Relaxed structures: P21/c MoO2(10-1) on P63/mmc La(0001)

4 cells of MoO2(10-1) on 9 of La(0001), with [1-21] along [11-20]; the film is strained by +1.0% and +0.1% in the plane and −0.8% along its normal. The learned potential PET-MAD placed the film on the substrate, for up to three pairs of terminations. DFT then relaxed up to 6 Å on each side of the interface, with the rest of the substrate held and the rest of the film rigid, and the same atoms of each slab alone.

The interface (36 La, 40 Mo and 80 O atoms), relaxed in r2SCAN+rVV10:
156
Lattice="11.2508 0 0 -5.6254 9.7435 0 0 0 35.84" pbc="T T F"
La 0.004 2.159 6.851
La 3.754 2.159 6.851
La 7.505 2.159 6.851
La -1.871 5.407 6.851
La 1.879 5.407 6.851
La 5.629 5.407 6.851
La -3.746 8.655 6.851
La 0.004 8.655 6.851
La 3.754 8.655 6.851
La -1.863 3.236 9.62
La 1.887 3.236 9.62
La 5.638 3.236 9.62
La -3.738 6.484 9.62
La 0.012 6.484 9.62
La 3.762 6.484 9.62
La -5.613 9.732 9.62
La -1.863 9.732 9.62
La 1.887 9.732 9.62
La -2.374 5.032 12.407
La -0.369 1.768 12.515
La 3.824 1.853 12.54
La -4.178 8.268 12.491
La 1.845 5.029 12.626
La 3.366 7.979 12.557
La -0.116 8.334 12.671
La 5.686 5.161 13.245
La 7.809 1.924 14.16
La 1.408 2.496 14.969
La -2.424 8.857 15.077
La -0.533 5.394 15.179
La 5.097 9.18 15.663
La 3.279 5.665 15.999
La 4.772 2.341 16.158
O 7.369 2.469 16.425
La 0.942 8.522 16.599
O 5.489 4.74 16.731
O -1.192 7.363 16.776
O 1.124 5.646 16.93
O 8.885 0.121 16.96
O 4.019 0.308 16.961
O 2.53 2.991 16.951
O 5.003 7.347 16.968
La 7.494 6.043 17.135
La 9.68 2.592 17.493
Mo 2.226 0.984 17.975
Mo 7.438 1.165 18.132
Mo 6.233 3.257 18.106
Mo 0.842 3.8 18.067
Mo -0.598 5.768 18.076
Mo -2.221 8.626 18.242
Mo 3.538 8.115 18.259
Mo 4.701 5.979 18.425
O 0.578 1.868 18.912
O -2.246 6.665 19.047
O 7.701 4.301 19.121
O 1.902 9.013 19.06
O -3.749 9.232 19.244
O 4.826 9.195 19.234
O 3.37 1.825 19.349
O -0.828 4.217 19.253
O 4.832 4.199 19.301
O 6.348 6.803 19.327
O 0.518 6.702 19.424
O 6.174 1.859 19.498
O 2.078 4.431 19.542
O -0.811 9.19 19.546
O 8.995 1.833 19.616
O 3.408 6.79 19.67
Mo 10.643 1.001 20.475
Mo 7.806 5.833 20.482
Mo 3.56 3.402 20.557
Mo 8.985 3.677 20.624
Mo 0.734 8.288 20.56
Mo 6.185 8.567 20.599
Mo 4.761 1.232 20.67
Mo 1.917 6.105 20.719
O -0.627 2.784 21.543
O -3.436 7.647 21.51
O 6.389 0.319 21.591
O 3.535 5.16 21.64
O 0.845 0.469 21.699
O -1.978 5.332 21.703
O 9.31 0.404 21.819
O 2.217 2.831 21.809
O 4.997 2.867 21.791
O 6.45 5.276 21.78
O -0.568 7.721 21.847
O 2.183 7.776 21.794
O 4.945 7.739 21.938
O 3.522 0.416 21.983
O 7.744 2.891 21.961
O 0.696 5.296 22.007
Mo 7.696 0.989 22.888
Mo 0.664 3.425 22.888
Mo 4.884 5.86 22.888
Mo -2.148 8.296 22.888
Mo 1.979 1.321 23.059
Mo 6.199 3.757 23.059
Mo -0.833 6.192 23.059
Mo 3.386 8.628 23.059
O 6.146 1.875 23.957
O -0.886 4.311 23.957
O 3.333 6.747 23.957
O -3.698 9.183 23.957
O 0.403 1.893 24.125
O 4.622 4.329 24.125
O -2.41 6.765 24.125
O 1.809 9.201 24.125
O 8.849 1.829 24.257
O 1.817 4.265 24.257
O 6.036 6.701 24.257
O -0.995 9.137 24.257
O 3.277 1.963 24.427
O 7.496 4.399 24.427
O 0.464 6.834 24.427
O 4.683 9.27 24.427
Mo 4.933 1.071 25.292
Mo 9.152 3.507 25.292
Mo 2.12 5.943 25.292
Mo 6.339 8.379 25.292
Mo 10.351 1.325 25.42
Mo 3.32 3.761 25.42
Mo 7.539 6.197 25.42
Mo 0.507 8.632 25.42
O 0.763 0.418 26.399
O 4.982 2.854 26.399
O -2.05 5.29 26.399
O 2.169 7.726 26.399
O 6.411 0.554 26.53
O -0.621 2.99 26.53
O 3.598 5.426 26.53
O -3.434 7.862 26.53
O 3.668 0.523 26.747
O 7.887 2.959 26.747
O 0.856 5.395 26.747
O 5.075 7.831 26.747
O 9.232 0.541 26.919
O 2.2 2.977 26.919
O 6.419 5.413 26.919
O -0.613 7.849 26.919
Mo 1.967 1.104 27.66
Mo 6.186 3.54 27.66
Mo -0.846 5.976 27.66
Mo 3.373 8.412 27.66
Mo 7.539 1.318 27.814
Mo 0.507 3.754 27.814
Mo 4.726 6.19 27.814
Mo -2.305 8.626 27.814
O 0.784 2.114 28.787
O 5.003 4.55 28.787
O -2.029 6.986 28.787
O 2.19 9.422 28.787
O 2.611 0.054 29.124
O 6.83 2.49 29.124
O -0.202 4.926 29.124
O 4.017 7.362 29.124

The strained slab of P21/c MoO2(10-1) alone (40 Mo and 80 O atoms), relaxed in r2SCAN+rVV10:
120
Lattice="11.2508 0 0 -5.6254 9.7435 0 0 0 25.6" pbc="T T F"
O 7.295 2.202 6.671
O 0.264 4.638 6.671
O 4.483 7.074 6.671
O -2.549 9.51 6.671
O 9.446 0.342 7.099
O 2.414 2.778 7.099
O 6.633 5.213 7.099
O -0.399 7.649 7.099
Mo 2.509 1.061 7.893
Mo 6.728 3.497 7.893
Mo -0.304 5.933 7.893
Mo 3.915 8.368 7.893
Mo 8.107 1.253 8.121
Mo 1.075 3.689 8.121
Mo 5.294 6.125 8.121
Mo -1.737 8.561 8.121
O 0.833 1.833 8.828
O 5.052 4.269 8.828
O -1.98 6.705 8.828
O 2.239 9.141 8.828
O 6.403 1.859 9.038
O -0.629 4.295 9.038
O 3.591 6.731 9.038
O -3.441 9.166 9.038
O 3.607 1.793 9.281
O 7.827 4.229 9.281
O 0.795 6.665 9.281
O 5.014 9.101 9.281
O 9.298 1.962 9.395
O 2.267 4.398 9.395
O 6.486 6.834 9.395
O -0.546 9.27 9.395
Mo -0.305 1.042 10.345
Mo 3.914 3.478 10.345
Mo -3.118 5.914 10.345
Mo 1.101 8.35 10.345
Mo 5.12 1.323 10.469
Mo -1.911 3.759 10.469
Mo 2.308 6.195 10.469
Mo -4.724 8.631 10.469
O 6.782 0.424 11.333
O -0.25 2.86 11.333
O 3.97 5.296 11.334
O -3.062 7.732 11.333
O 1.21 0.564 11.514
O 5.429 3 11.514
O -1.603 5.436 11.514
O 2.616 7.872 11.514
O 9.672 0.506 11.676
O 2.641 2.942 11.676
O 6.86 5.377 11.676
O -0.172 7.813 11.676
O 3.918 0.525 11.842
O 8.137 2.961 11.843
O 1.106 5.397 11.843
O 5.325 7.833 11.843
Mo 8.065 1.069 12.714
Mo 1.033 3.505 12.714
Mo 5.252 5.941 12.714
Mo -1.78 8.377 12.714
Mo 2.348 1.401 12.885
Mo 6.567 3.837 12.885
Mo -0.465 6.273 12.885
Mo 3.754 8.709 12.885
O 6.515 1.956 13.783
O -0.517 4.391 13.783
O 3.702 6.827 13.783
O -3.33 9.263 13.783
O 0.771 1.974 13.95
O 4.99 4.41 13.95
O -2.041 6.846 13.95
O 2.178 9.281 13.95
O 9.217 1.91 14.082
O 2.186 4.345 14.082
O 6.405 6.781 14.082
O -0.627 9.217 14.082
O 3.645 2.043 14.253
O 7.864 4.479 14.253
O 0.833 6.915 14.253
O 5.052 9.351 14.253
Mo 5.301 1.151 15.118
Mo -1.73 3.587 15.118
Mo 2.489 6.023 15.118
Mo -4.543 8.459 15.118
Mo -0.531 1.405 15.246
Mo 3.688 3.841 15.246
Mo -3.344 6.277 15.246
Mo 0.875 8.713 15.246
O 1.131 0.499 16.225
O 5.35 2.935 16.225
O -1.682 5.371 16.225
O 2.538 7.807 16.225
O 6.779 0.635 16.355
O -0.252 3.07 16.355
O 3.967 5.506 16.355
O -3.065 7.942 16.355
O 4.037 0.604 16.573
O 8.256 3.039 16.573
O 1.224 5.475 16.573
O 5.443 7.911 16.573
O 9.6 0.622 16.744
O 2.568 3.058 16.744
O 6.787 5.494 16.744
O -0.244 7.929 16.744
Mo 2.335 1.185 17.486
Mo 6.554 3.621 17.486
Mo -0.478 6.056 17.486
Mo 3.742 8.492 17.486
Mo 7.907 1.399 17.639
Mo 0.876 3.834 17.639
Mo 5.095 6.27 17.639
Mo -1.937 8.706 17.639
O 1.152 2.195 18.613
O 5.371 4.631 18.613
O -1.66 7.067 18.613
O 2.559 9.502 18.613
O 2.979 0.135 18.949
O 7.198 2.571 18.949
O 0.167 5.007 18.949
O 4.386 7.442 18.949
